Relaxed crystal structures

Co2NiB2 (Cmmm), relaxed in r2SCAN:
{"group": "Cmmm", "cell": {"a": 3.068, "b": 10.219, "c": 2.679}, "sites": [["Co", "4i", 0, 0.1468, 0], ["Ni", "2c", 0.5, 0, 0.5], ["B", "4j", 0, 0.301, 0.5]]}

Ta2CoB2 (P4/mbm), relaxed in PBEsol:
{"group": "P4/mbm", "cell": {"a": 5.713, "c": 3.35}, "sites": [["Ta", "4h", 0.1801, 0.6801, 0.5], ["Co", "2a", 0, 0, 0], ["B", "4g", 0.387, 0.887, 0]]}

Mo2TcB2 (Cmmm), relaxed in r2SCAN:
{"group": "Cmmm", "cell": {"a": 3.049, "b": 11.663, "c": 3.129}, "sites": [["Mo", "4i", 0, 0.1444, 0], ["Tc", "2c", 0.5, 0, 0.5], ["B", "4j", 0, 0.2928, 0.5]]}

W2AlB2 (Cmmm), relaxed in PBEsol:
{"group": "Cmmm", "cell": {"a": 3.07, "b": 11.516, "c": 3.114}, "sites": [["W", "4i", 0, 0.1435, 0], ["Al", "2c", 0.5, 0, 0.5], ["B", "4j", 0, 0.2944, 0.5]]}

CoNi2B2 (C2/m), relaxed in r2SCAN:
{"group": "C2/m", "cell": {"a": 9.365, "b": 2.903, "c": 6.528, "beta": 110.64}, "sites": [["Co", "4i", 0.1346, 0, 1.0045], ["Ni", "4i", 0.398, 0, 0.323], ["Ni", "4i", 0.1397, 0, 0.3852], ["B", "4i", 0.5382, 0, 0.1481], ["B", "4i", 0.7462, 0, 0.2481]]}

Co2NiB2 (C2/m), relaxed in r2SCAN:
{"group": "C2/m", "cell": {"a": 9.531, "b": 2.795, "c": 6.669, "beta": 110.11}, "sites": [["Co", "4i", 0.1344, 0, 1.0018], ["Ni", "4i", 0.3985, 0, 0.3264], ["Co", "4i", 0.1379, 0, 0.3822], ["B", "4i", 0.5371, 0, 0.1482], ["B", "4i", 0.7423, 0, 0.2507]]}

CoNi2B2 (Pnnm), relaxed in r2SCAN:
{"group": "Pnnm", "cell": {"a": 8.781, "b": 6.534, "c": 2.894}, "sites": [["Ni", "4g", 0.1408, 0.1841, 0], ["Ni", "4g", 0.3983, 0.3747, 0], ["Co", "4g", 0.1338, 0.5633, 0], ["B", "4g", 0.254, 0.8719, 0], ["B", "4g", 0.4619, 0.8708, 0]]}

MoTc2B2 (C2/m), relaxed in PBEsol:
{"group": "C2/m", "cell": {"a": 10.325, "b": 3.031, "c": 7.422, "beta": 112.04}, "sites": [["Mo", "4i", 0.1354, 0, -0.0124], ["Tc", "4i", 0.3973, 0, 0.331], ["Tc", "4i", 0.1357, 0, 0.3738], ["B", "4i", 0.541, 0, 0.1388], ["B", "4i", 0.7352, 0, 0.2407]]}

Co2NiB2 (Pnnm), relaxed in r2SCAN:
{"group": "Pnnm", "cell": {"a": 8.946, "b": 6.659, "c": 2.801}, "sites": [["Co", "4g", 0.1379, 0.1848, 0], ["Ni", "4g", 0.3983, 0.3763, 0], ["Co", "4g", 0.1342, 0.5643, 0], ["B", "4g", 0.2578, 0.8688, 0], ["B", "4g", 0.4629, 0.8701, 0]]}

WNi2B2 (C2/m), relaxed in PBEsol:
{"group": "C2/m", "cell": {"a": 10.115, "b": 3.067, "c": 6.733, "beta": 114.95}, "sites": [["W", "4i", 0.1343, 0, -0.0115], ["Ni", "4i", 0.395, 0, 0.3331], ["Ni", "4i", 0.1386, 0, 0.3852], ["B", "4i", 0.5463, 0, 0.1626], ["B", "4i", 0.7485, 0, 0.2732]]}

TcNi2B2 (Pnnm), relaxed in r2SCAN:
{"group": "Pnnm", "cell": {"a": 8.963, "b": 6.847, "c": 3.014}, "sites": [["Ni", "4g", 0.1268, 0.1908, 0], ["Ni", "4g", 0.3919, 0.3913, 0], ["Tc", "4g", 0.1392, 0.5779, 0], ["B", "4g", 0.2552, 0.8704, 0], ["B", "4g", 0.4619, 0.8647, 0]]}

TcNi2B2 (C2/m), relaxed in r2SCAN:
{"group": "C2/m", "cell": {"a": 9.892, "b": 2.991, "c": 6.828, "beta": 114.08}, "sites": [["Tc", "4i", 0.1357, 0, 0.0003], ["Ni", "4i", 0.3948, 0, 0.332], ["Ni", "4i", 0.1383, 0, 0.388], ["B", "4i", 0.5436, 0, 0.1665], ["B", "4i", 0.7485, 0, 0.2731]]}

TcNi2B2 (C2/m), relaxed in r2SCAN:
{"group": "C2/m", "cell": {"a": 9.359, "b": 2.998, "c": 6.797, "beta": 106.47}, "sites": [["Ni", "4i", 0.1352, 0, -0.0007], ["Ni", "4i", 0.3856, 0, 0.3019], ["Tc", "4i", 0.1314, 0, 0.394], ["B", "4i", 0.5357, 0, 0.1384], ["B", "4i", 0.7382, 0, 0.2358]]}

TcNi2B2 (Pmmn), relaxed in r2SCAN:
{"group": "Pmmn", "origin": 1, "cell": {"a": 3.064, "b": 4.46, "c": 6.65}, "sites": [["Tc", "2a", 0, 0, 0.0559], ["Ni", "2a", 0, 0, 0.4495], ["Ni", "2b", 0, 0.5, 0.2601], ["B", "4e", 0, 0.2993, 0.7298]]}

TcNi2B2 (C2/m), relaxed in r2SCAN:
{"group": "C2/m", "cell": {"a": 8.311, "b": 3.032, "c": 7.844, "beta": 111.48}, "sites": [["Tc", "4i", 0.1091, 0, 0.9026], ["Ni", "4i", 0.5843, 0, 0.3996], ["Ni", "4i", 0.2417, 0, 0.2652], ["B", "4i", 0.5959, 0, 0.108], ["B", "4i", 0.9065, 0, 0.4003]]}

TcNi2B2 (Imm2), relaxed in r2SCAN:
{"group": "Imm2", "cell": {"a": 3.064, "b": 4.502, "c": 6.657}, "sites": [["Tc", "2a", 0, 0, 0.287], ["Ni", "2a", 0, 0, 0.6821], ["Ni", "2b", 0, 0.5, 0.4745], ["B", "4d", 0, 0.2998, -0.0101]]}

TcNi2B2 (Pmmm), relaxed in r2SCAN:
{"group": "Pmmm", "cell": {"a": 3.058, "b": 4.463, "c": 13.332}, "sites": [["Tc", "2t", 0.5, 0.5, 0.1061], ["Tc", "2q", 0, 0, 0.162], ["Ni", "2q", 0, 0, 0.3582], ["Ni", "2t", 0.5, 0.5, 0.4091], ["Ni", "1b", 0.5, 0, 0], ["Ni", "2r", 0, 0.5, 0.2635], ["Ni", "1d", 0.5, 0, 0.5], ["B", "2m", 0, 0.2997, 0], ["B", "4v", 0.5, 0.2002, 0.2686], ["B", "2n", 0, 0.2995, 0.5]]}
